Relaxed structures from a DFT study of one Re atom on free-standing pristine monolayer 1T-TiS2

They can include metastable forms and reference structures, such as a clean host or a free molecule. Learned potentials proposed many of the starting structures, and made any amorphous part.

A slab (ReS32Ti16, net moment 3 μB), relaxed in r2SCAN+rVV10:
49
Lattice="13.645 0 0 -6.8225 11.8169 0 0 0 17" pbc="T T F"
S 4.272 2.467 6.742
S 7.667 2.465 6.741
S 5.97 5.404 6.74
S 0.816 2.435 6.846
S 11.124 2.434 6.844
S -0.855 5.426 6.817
S 2.543 5.425 6.794
S 9.39 5.425 6.794
S -2.557 8.368 6.819
S 0.843 8.369 6.816
S 4.269 8.416 6.845
S 7.663 8.418 6.85
S -4.31 11.312 6.849
S -0.859 11.312 6.793
S 2.601 11.308 6.842
S 5.966 11.326 6.813
Ti 2.631 1.528 8.106
Ti 9.306 1.516 8.094
Ti 5.964 7.291 8.101
Ti 5.972 1.454 8.208
Ti -2.552 4.421 8.2
Ti 0.847 4.431 8.202
Ti 4.248 4.437 8.203
Ti 7.701 4.444 8.206
Ti -4.267 7.397 8.205
Ti 2.564 7.395 8.201
Ti -2.569 10.343 8.205
Ti 0.859 10.333 8.196
Ti 12.795 1.421 8.324
Ti -0.859 7.386 8.265
Ti 4.314 10.37 8.324
Ti 7.629 10.367 8.318
S 4.278 0.512 9.6
S 7.662 0.51 9.594
S 5.967 3.447 9.577
S -0.859 3.462 9.647
S 2.576 3.459 9.6
S 9.359 3.452 9.595
S -2.576 6.396 9.627
S 0.861 6.396 9.627
S 4.264 6.382 9.597
S 7.663 6.378 9.598
S -0.855 9.374 9.627
S 2.54 9.352 9.646
S -4.262 9.354 9.651
S 1.029 0.609 9.814
S 10.911 0.592 9.812
S 5.956 9.146 9.815
Re 5.977 11.321 10.26

A slab (ReS32Ti16, net moment 3 μB), relaxed in r2SCAN+rVV10:
49
Lattice="13.645 0 0 -6.8225 11.8169 0 0 0 17" pbc="T T F"
S -0.864 5.412 6.745
S 2.567 5.411 6.747
S 0.851 8.383 6.743
S 0.85 2.454 6.784
S 4.296 2.472 6.778
S 7.68 2.46 6.807
S 11.062 2.47 6.778
S 5.977 5.382 6.777
S 9.375 5.38 6.776
S 7.67 8.281 6.776
S -2.566 8.375 6.778
S 4.268 8.376 6.78
S -0.826 11.348 6.774
S 2.54 11.344 6.775
S -4.2 11.371 6.784
S 5.906 11.364 6.793
Ti 7.681 10.327 7.934
Ti 0.847 4.445 8.141
Ti -0.851 7.385 8.142
Ti 2.544 7.385 8.141
Ti 5.998 1.49 8.248
Ti 9.36 1.488 8.248
Ti 12.723 1.543 8.168
Ti 2.629 1.551 8.161
Ti -2.548 4.442 8.191
Ti 4.249 4.445 8.188
Ti 7.678 4.4 8.25
Ti 5.944 7.292 8.159
Ti 9.396 7.296 8.157
Ti 0.852 10.326 8.188
Ti -2.471 10.372 8.155
Ti 4.177 10.367 8.165
S 4.271 0.497 9.598
S 7.673 0.479 9.633
S 11.077 0.497 9.605
S -0.85 3.48 9.593
S 2.547 3.479 9.591
S 5.956 3.455 9.628
S 9.39 3.455 9.634
S -2.54 6.393 9.595
S 0.843 6.407 9.564
S 4.229 6.394 9.591
S 7.674 6.395 9.599
S -0.837 9.344 9.593
S 2.53 9.337 9.591
S -4.115 9.27 9.733
S 0.859 0.696 9.773
S 5.799 9.252 9.758
Re 7.661 10.351 10.257

A slab (ReS32Ti16, net moment 3 μB), relaxed in r2SCAN+rVV10:
49
Lattice="13.645 0 0 -6.8225 11.8169 0 0 0 17" pbc="T T F"
S 7.649 2.486 6.743
S 11.044 2.485 6.743
S 9.346 5.424 6.741
S 0.854 2.455 6.846
S 4.192 2.455 6.846
S -0.88 5.446 6.795
S 2.52 5.446 6.818
S 5.918 5.444 6.795
S -2.605 8.439 6.85
S 0.82 8.388 6.818
S 4.22 8.389 6.815
S 7.645 8.437 6.845
S -4.303 11.346 6.813
S -0.933 11.332 6.847
S 2.518 11.332 6.793
S 5.977 11.329 6.842
Ti 6.007 1.545 8.106
Ti 12.683 1.536 8.096
Ti 9.339 7.311 8.1
Ti 9.348 1.474 8.208
Ti 0.826 4.442 8.201
Ti 4.227 4.448 8.203
Ti -2.565 4.464 8.208
Ti 7.627 4.456 8.205
Ti -0.893 7.418 8.207
Ti 5.938 7.414 8.201
Ti 0.811 10.362 8.204
Ti 4.238 10.353 8.197
Ti 2.525 1.441 8.324
Ti 2.516 7.406 8.263
Ti -5.954 10.391 8.323
Ti -2.637 10.388 8.316
S 7.654 0.532 9.6
S 11.038 0.53 9.595
S -0.911 3.473 9.597
S 2.516 3.483 9.648
S 5.952 3.479 9.6
S 9.342 3.467 9.579
S -2.606 6.4 9.599
S 0.801 6.417 9.628
S 4.238 6.417 9.626
S 7.641 6.402 9.597
S 2.52 9.394 9.626
S 5.916 9.373 9.645
S -0.886 9.375 9.651
S 0.642 0.611 9.811
S 4.404 0.627 9.812
S -4.312 9.166 9.816
Re -4.293 11.341 10.259

A slab (ReS32Ti16, net moment 3 μB), relaxed in r2SCAN+rVV10:
49
Lattice="13.645 0 0 -6.8225 11.8169 0 0 0 17" pbc="T T F"
S 10.914 2.541 6.338
S 7.656 8.187 6.34
S 0.845 2.48 6.437
S 4.306 2.487 6.399
S -0.861 5.439 6.423
S 9.327 5.387 6.397
S -2.545 8.356 6.425
S -4.254 11.309 6.439
S 7.644 2.458 6.46
S 2.572 5.442 6.455
S 5.949 5.396 6.459
S 0.856 8.375 6.453
S 4.254 8.366 6.478
S -0.826 11.326 6.458
S 2.548 11.322 6.477
S 6.042 11.367 6.798
Ti 2.728 1.575 7.697
Ti 12.612 1.785 7.694
Ti 7.849 10.033 7.701
Ti 0.839 4.452 7.837
Ti 11.009 4.525 7.832
Ti 9.424 7.275 7.832
Ti -0.863 7.38 7.831
Ti -2.549 10.322 7.842
Ti 4.162 10.285 7.846
Ti 6.048 1.445 7.906
Ti 9.39 1.498 7.886
Ti 7.636 4.41 7.891
Ti 4.272 4.516 7.903
Ti 2.523 7.377 7.872
Ti 5.991 7.384 7.887
Ti 0.824 10.315 7.873
S 4.206 0.515 9.221
S 2.546 3.389 9.218
S -0.865 3.496 9.248
S 7.654 0.477 9.302
S 11.066 0.567 9.321
S 5.962 3.446 9.288
S 9.372 3.47 9.275
S -2.538 6.414 9.286
S 0.84 6.398 9.269
S 4.237 6.392 9.301
S 7.687 6.387 9.276
S -4.227 9.323 9.252
S -0.861 9.349 9.271
S 6.021 9.306 9.321
S 2.555 9.355 9.314
Re 6.446 11.604 9.274
S 0.981 0.567 10.662

A slab (ReS32Ti16, net moment 3 μB), relaxed in r2SCAN+rVV10:
49
Lattice="13.645 0 0 -6.8225 11.8169 0 0 0 17" pbc="T T F"
S 7.677 7.855 6.445
S 6.094 11.015 6.421
S 4.249 8.22 6.728
S 11.01 2.594 6.846
S 9.308 5.302 6.784
S -2.52 8.43 6.798
S 0.885 8.397 6.826
S 2.563 11.375 6.766
S 7.516 2.447 6.873
S 5.879 5.227 6.928
S -0.777 5.408 6.973
S -0.942 11.365 6.954
S 2.496 5.292 7.074
S 4.121 2.423 7.221
S -4.405 11.561 7.229
S 0.639 2.192 7.449
Ti 7.858 9.743 7.64
Ti 4.45 10.353 7.876
Ti 9.169 1.537 8.091
Ti 5.936 7.204 8.134
Ti -4.195 7.305 8.12
Ti 0.914 10.338 8.239
Ti -2.674 4.728 8.261
Ti -0.827 7.454 8.252
Ti 2.603 7.471 8.272
Ti 7.637 4.42 8.384
Ti -2.495 10.254 8.38
Ti 5.848 1.445 8.486
Ti 4.184 4.358 8.542
Re 0.111 0.085 8.558
Ti 12.284 2.187 8.643
Ti 0.814 4.635 8.609
Ti 2.495 1.478 9.006
S 6.231 9.486 9.342
S -4.363 9.23 9.496
S 11.51 0.281 9.633
S 9.407 3.382 9.642
S 7.666 6.403 9.614
S 2.699 9.43 9.554
S 7.822 0.482 9.688
S -2.585 6.536 9.704
S 4.332 6.544 9.715
S -0.783 9.388 9.72
S 0.872 6.597 9.804
S 6.005 3.437 9.854
S 4.402 0.36 9.974
S 2.531 3.642 10.07
S -0.991 3.873 10.061
S 1.121 0.591 10.579

A slab (ReS32Ti16, net moment 3 μB), relaxed in r2SCAN+rVV10:
49
Lattice="13.645 0 0 -6.8225 11.8169 0 0 0 17" pbc="T T F"
S 7.691 2.456 6.835
S 4.206 2.449 6.919
S 11.12 2.483 6.886
S 5.936 5.349 6.857
S 2.53 5.44 6.941
S 9.384 5.387 6.854
S -0.838 5.457 6.923
S 0.876 8.409 6.915
S 2.621 11.348 6.913
S -0.826 11.355 6.858
S 5.985 11.444 6.926
S 0.856 2.482 6.974
S -2.625 8.431 6.988
S 4.325 8.443 7.029
S -4.38 11.356 7.054
S 7.591 8.577 7.668
Ti 5.736 7.088 8.23
Ti 9.424 1.476 8.267
Ti 5.986 1.553 8.285
Ti -2.466 4.322 8.296
Ti 4.125 4.282 8.332
Ti 7.696 4.295 8.285
Ti 0.829 4.455 8.324
Ti -4.098 7.152 8.252
Ti -0.835 7.464 8.328
Ti -2.415 10.54 8.282
Ti -0.788 1.483 8.429
Ti 2.501 7.425 8.358
Ti 0.966 10.393 8.362
Ti 4.408 10.513 8.421
Ti 2.454 1.42 8.459
Re -6.131 10.832 8.613
S 7.697 0.542 9.697
S 5.952 3.433 9.712
S 9.382 3.454 9.702
S -0.839 9.426 9.712
S 4.331 0.558 9.759
S 11.023 0.626 9.803
S 2.528 3.54 9.819
S -0.869 3.572 9.804
S 7.661 6.253 9.817
S -2.546 6.425 9.753
S 4.229 6.379 9.778
S 0.833 6.467 9.756
S 2.547 9.392 9.752
Ti 7.656 8.516 10.038
S -4.172 9.735 9.976
S 0.809 0.836 10.062
S 5.825 9.791 10.165

A slab (ReS32Ti16, net moment 3 μB), relaxed in r2SCAN+rVV10:
49
Lattice="13.645 0 0 -6.8225 11.8169 0 0 0 17" pbc="T T F"
S -3.813 11.418 6.747
S 5.519 11.418 6.748
S 0.854 2.022 6.898
S 4.384 2.531 6.981
S 10.964 2.526 6.976
S -0.837 5.376 6.986
S 2.543 5.382 6.992
S 0.852 8.38 6.967
S 7.677 2.546 7.078
S 6.012 5.522 7.125
S 9.338 5.524 7.121
S -2.607 8.356 7.083
S 4.313 8.355 7.085
S -0.819 11.369 7.072
S 2.523 11.363 7.065
S 7.675 8.873 7.475
Re -5.969 11.314 7.538
Ti 2.719 1.466 8.344
Ti 12.627 1.46 8.339
Ti -2.526 4.384 8.423
Ti 4.234 4.379 8.432
Ti 0.846 4.526 8.415
Ti -0.839 7.44 8.386
Ti 2.533 7.429 8.382
Ti 0.856 10.355 8.407
Ti 6.038 1.499 8.473
Ti 9.312 1.517 8.472
Ti -2.581 10.362 8.507
Ti 4.268 10.373 8.503
Ti 7.675 4.506 8.572
Ti -4.112 7.324 8.615
Ti 5.808 7.336 8.609
Ti 7.675 9.861 9.563
S 0.851 0.45 9.669
S -0.844 3.418 9.772
S 2.54 3.416 9.772
S 0.85 6.36 9.811
S -0.783 9.312 9.823
S 2.476 9.317 9.822
S 4.274 0.506 9.859
S 7.67 0.499 9.892
S 11.073 0.506 9.861
S 5.945 3.478 9.893
S 9.399 3.473 9.894
S -2.463 6.375 9.904
S 4.16 6.379 9.901
S 7.673 6.493 9.947
S 5.581 9.261 10.246
S -3.88 9.263 10.253

A slab (ReS32Ti16, net moment 3 μB), relaxed in r2SCAN+rVV10:
49
Lattice="13.645 0 0 -6.8225 11.8169 0 0 0 17" pbc="T T F"
S -4.124 11.242 6.341
Re 1.34 0.209 7.727
S 0.907 2.507 7.675
S 7.665 2.472 7.727
S 11.084 2.463 7.679
S -0.878 5.425 7.691
S 2.573 5.431 7.722
S 5.985 5.407 7.722
S 9.367 5.42 7.727
S 4.258 8.35 7.722
S 0.846 8.374 7.704
S 2.537 11.342 7.692
S 5.955 11.254 7.676
S 4.299 2.497 7.751
S 7.661 8.322 7.751
S -2.571 8.426 7.772
S -0.907 11.308 7.772
Ti 9.351 1.503 9.121
Ti 12.687 1.536 9.146
Ti 0.87 4.433 9.104
Ti 11.049 4.444 9.12
Ti -0.849 7.301 9.092
Ti 2.509 7.413 9.101
Ti 4.27 10.323 9.105
Ti 0.927 10.377 9.092
Ti 5.979 1.499 9.161
Ti 7.67 4.435 9.172
Ti 4.302 4.541 9.171
Ti 5.893 7.298 9.172
Ti 9.367 7.367 9.161
Ti 2.73 1.782 9.305
Ti 7.497 10.038 9.305
Ti -2.392 10.243 9.284
S 0.923 0.452 10.203
S 7.702 0.493 10.542
S 11.075 0.499 10.517
S 9.384 3.445 10.544
S -0.865 3.453 10.517
S -2.546 6.377 10.542
S 0.831 6.423 10.534
S 2.527 9.362 10.535
S 4.273 0.506 10.557
S 5.981 3.464 10.576
S 4.212 6.431 10.599
S 7.666 6.383 10.576
S -4.271 9.34 10.558
S -0.817 9.334 10.59
S 2.539 3.632 10.659
S 5.798 9.278 10.659

A slab (ReS32Ti16, net moment 3 μB), relaxed in r2SCAN+rVV10:
49
Lattice="13.645 0 0 -6.8225 11.8169 0 0 0 17" pbc="T T F"
Re -5.954 10.331 6.741
S 7.668 8.17 7.232
S -4.093 11.432 7.225
S 5.822 11.411 7.277
S 0.849 2.472 7.403
S 4.295 2.47 7.409
S 7.682 2.458 7.438
S 11.065 2.473 7.409
S -0.867 5.41 7.37
S 2.568 5.411 7.373
S 5.978 5.384 7.408
S 9.375 5.385 7.411
S -2.551 8.365 7.397
S 0.852 8.385 7.369
S 4.255 8.369 7.401
S -0.83 11.345 7.41
S 2.537 11.339 7.408
Ti -0.872 1.568 8.847
Ti 2.582 1.579 8.838
Ti 4.278 4.426 8.812
Ti 11.073 4.421 8.815
Ti 0.845 4.466 8.753
Ti -4.199 7.322 8.834
Ti 5.896 7.317 8.837
Ti -0.838 7.376 8.757
Ti 2.525 7.376 8.752
Ti -2.468 10.316 8.834
Ti 4.178 10.312 8.844
Ti 0.858 10.355 8.813
Ti 5.98 1.48 8.861
Ti 9.374 1.481 8.861
Ti 7.678 4.421 8.861
Ti 7.65 10.349 9.065
S 4.255 0.488 10.218
S 11.09 0.49 10.224
S 0.859 0.579 10.221
S -0.849 3.485 10.228
S 2.549 3.481 10.223
S -2.538 6.397 10.227
S 0.846 6.406 10.196
S 4.228 6.392 10.222
S 7.674 6.41 10.218
S -4.209 9.325 10.202
S -0.839 9.34 10.226
S 2.527 9.334 10.227
S 5.892 9.304 10.225
S 7.673 0.482 10.258
S 5.956 3.454 10.254
S 9.388 3.454 10.259

A slab (ReS32Ti16, net moment 3 μB), relaxed in r2SCAN+rVV10:
49
Lattice="13.645 0 0 -6.8225 11.8169 0 0 0 17" pbc="T T F"
S 10.909 2.545 6.469
S 9.306 5.373 6.54
S 7.655 8.178 6.467
S 7.6 2.44 6.642
S -0.843 5.433 6.593
S 5.914 5.364 6.642
S -2.54 8.37 6.592
S 0.876 8.386 6.637
S 4.249 8.382 6.648
S 2.561 11.311 6.647
S 0.94 2.478 6.704
S 2.564 5.412 6.663
S -0.853 11.333 6.661
S -4.208 11.393 6.703
S 4.144 2.394 6.812
S 6.068 11.383 6.91
Ti -0.999 1.825 7.788
Ti -5.745 10.04 7.791
Ti 9.325 1.517 7.992
Ti 11.008 4.529 7.969
Ti 5.976 7.321 7.993
Ti 9.428 7.273 7.966
Ti -0.843 7.396 7.971
Ti 5.903 1.479 8.104
Ti 4.225 4.377 8.101
Ti 7.636 4.411 8.057
Ti 0.838 4.482 8.064
Ti 2.56 7.367 8.064
Ti -2.528 10.315 8.06
Ti 4.17 10.294 8.068
Ti 0.826 10.355 8.066
Ti 2.364 1.369 8.428
Re 6.599 11.691 9.291
S -0.916 3.492 9.407
S 9.371 3.453 9.42
S -2.55 6.41 9.42
S 7.673 6.392 9.418
S -4.255 9.278 9.403
S 4.304 0.412 9.544
S 7.702 0.501 9.458
S 11.141 0.53 9.458
S 5.962 3.444 9.502
S 2.509 3.523 9.546
S 0.832 6.429 9.456
S 4.283 6.423 9.457
S -0.839 9.327 9.456
S 2.554 9.355 9.493
S 6.03 9.387 9.457
S 1.301 0.746 10.533

A slab (ReS32Ti16, net moment 3 μB), relaxed in r2SCAN+rVV10:
49
Lattice="13.645 0 0 -6.8225 11.8169 0 0 0 17" pbc="T T F"
S 7.651 8.112 6.521
S 7.51 2.5 6.696
S 9.291 5.379 6.667
S -2.439 8.356 6.669
S 2.629 11.312 6.711
S 11.054 2.544 6.81
S 4.271 8.245 6.794
S 0.94 8.331 6.777
S 6.062 11.227 6.761
S -0.816 11.362 6.761
S -4.166 11.484 6.823
S -0.694 5.335 6.929
S 5.887 5.347 6.89
S 4.1 2.434 7.054
S 2.484 5.273 7.063
Ti -5.745 10.017 7.712
S 0.379 2.06 7.81
Ti 9.147 1.527 7.888
Ti -4.165 7.336 8.013
Ti -2.657 4.732 8.112
Ti -2.472 10.312 8.093
Ti 0.936 10.321 8.138
Ti 4.371 10.28 8.071
Ti 7.593 4.494 8.227
Ti -0.774 7.437 8.171
Ti 5.985 7.375 8.212
Ti 5.88 1.47 8.27
Ti 2.618 7.381 8.298
Ti 4.179 4.37 8.452
Ti 0.771 4.441 8.647
Ti 2.502 1.343 8.675
Ti 11.906 2.291 8.929
Re 13.346 0.067 9.032
S -4.242 9.306 9.392
S 7.777 0.503 9.522
S 9.513 3.327 9.502
S 6.201 9.46 9.505
S 7.749 6.396 9.559
S -2.587 6.57 9.579
S -0.792 9.375 9.558
S 2.603 9.382 9.588
S 4.427 0.328 9.737
S 6.051 3.41 9.7
S 4.33 6.474 9.71
S 11.155 0.302 9.803
S 0.85 6.54 9.756
S 2.596 3.455 9.945
S -1 4.031 10.178
S 1.365 0.27 10.479

A slab (ReS32Ti16, net moment 3 μB), relaxed in r2SCAN+rVV10:
49
Lattice="13.645 0 0 -6.8225 11.8169 0 0 0 17" pbc="T T F"
S 5.518 11.07 6.468
S 0.788 2.432 7.539
S 4.264 2.466 7.506
S 7.655 2.492 7.541
S 2.538 5.399 7.541
S 5.989 5.395 7.544
S 4.31 8.295 7.453
S 0.857 8.377 7.496
S -4.319 11.288 7.543
S -0.882 11.319 7.542
S 2.516 11.407 7.456
S 11.07 2.545 7.59
S -0.852 5.429 7.579
S 9.368 5.41 7.578
S 7.734 8.328 7.595
S -2.555 8.366 7.58
Re 0.223 0.127 7.706
Ti 4.453 10.448 8.571
Ti 2.653 1.528 8.935
Ti 5.998 1.474 8.935
Ti 9.35 1.498 8.933
Ti 4.252 4.458 8.929
Ti 5.985 7.337 8.943
Ti -0.814 7.407 8.942
Ti 2.599 7.452 8.9
Ti 0.903 10.34 8.897
Ti 7.66 4.426 9.028
Ti -2.614 4.545 9.032
Ti 0.838 4.501 9.004
Ti -4.182 7.295 9.029
Ti -2.512 10.311 9.004
Ti 12.567 1.783 9.199
Ti 7.821 9.994 9.213
S 0.749 0.439 10.083
S 2.674 9.428 10.187
S 11.028 0.43 10.293
S 7.672 0.49 10.337
S 2.572 3.44 10.349
S 4.253 6.408 10.338
S 5.882 9.344 10.297
S 4.256 0.509 10.354
S 5.944 3.433 10.361
S 9.362 3.451 10.404
S 7.662 6.385 10.408
S 0.902 6.454 10.355
S -0.781 9.382 10.358
S -0.835 3.639 10.529
S -2.486 6.446 10.458
S -4.088 9.273 10.532

A slab (ReS32Ti16, net moment 3 μB), relaxed in r2SCAN+rVV10:
49
Lattice="13.645 0 0 -6.8225 11.8169 0 0 0 17" pbc="T T F"
S 5.903 10.766 6.521
S 10.653 2.881 6.817
S 2.529 11.294 7.054
S 0.982 2.305 7.196
S 7.555 2.533 7.24
S 4.321 8.146 7.264
S 0.84 8.279 7.301
S -0.951 11.303 7.288
S 4.218 2.436 7.409
S 5.921 5.376 7.441
S 9.245 5.526 7.42
S -2.593 8.302 7.441
S -0.817 5.239 7.498
S 2.495 5.333 7.477
S -4.472 11.176 7.496
S 7.705 8.327 7.609
Re 0.091 0.29 7.965
Ti -1.117 2.65 8.068
Ti 9.413 1.552 8.348
Ti 4.406 10.317 8.327
Ti 0.947 10.381 8.545
Ti 5.947 1.42 8.7
Ti 2.61 7.455 8.733
Ti 7.589 4.386 8.826
Ti -0.868 7.49 8.775
Ti -2.562 10.321 8.787
Ti 2.557 1.352 8.929
Ti 4.237 4.34 8.858
Ti 10.874 4.668 8.886
Ti 5.949 7.291 8.911
Ti 9.372 7.274 8.987
Ti 0.924 4.658 9.113
S 11.669 0.701 9.185
Ti 7.841 9.981 9.288
S 7.833 0.485 9.934
S 2.662 9.482 9.945
S 9.37 3.266 10.067
S -0.754 9.392 10.111
S 0.888 0.365 10.235
S 4.368 0.423 10.204
S 5.958 3.349 10.221
S -0.91 3.515 10.189
S 4.211 6.387 10.24
S 5.78 9.351 10.176
S 2.533 3.378 10.288
S 7.626 6.287 10.331
S -2.486 6.459 10.334
S 0.899 6.562 10.306
S -4.031 9.245 10.479
